Relaxed structures from a DFT study of these cases:
- solid Pd(acac)2; molecular crystal, 2 formula units per primitive cell
- gaseous Pd(acac)2; 2 formula units per primitive cell

They can include metastable forms, forms that only their symmetry keeps from distorting, and reference structures, such as a clean host or a free molecule. Many lattices were held, and may come from another functional.

The crystal (PdC10H14O4), relaxed in rev-vdW-DF2 with the lattice free:
{"group": "P2_1/c", "cell": {"a": 9.738, "b": 5.432, "c": 12.927, "beta": 129.32}, "sites": [["C", "4e", 0.0426, 0.0156, 0.6641], ["C", "4e", 0.1304, 0.6039, 0.9325], ["C", "4e", 0.2, 0.115, 0.6989], ["C", "4e", 0.282, 0.0363, 0.4569], ["C", "4e", 0.3718, 0.5178, 0.3014], ["H", "4e", 0.0553, 0.653, 0.2156], ["H", "4e", 0.2626, 0.2356, 0.4583], ["H", "4e", 0.2878, 0.5009, 0.8757], ["H", "4e", 0.3723, 0.6916, 0.2572], ["H", "4e", 0.3831, 0.5658, 0.3893], ["H", "4e", 0.4081, 0.5197, 0.0525], ["H", "4e", 0.4871, 0.092, 0.8325], ["O", "4e", 0.1759, 0.7015, 0.5052], ["O", "4e", 0.2129, 0.1899, 0.1484], ["Pd", "2a", 0, 0, 0]]}
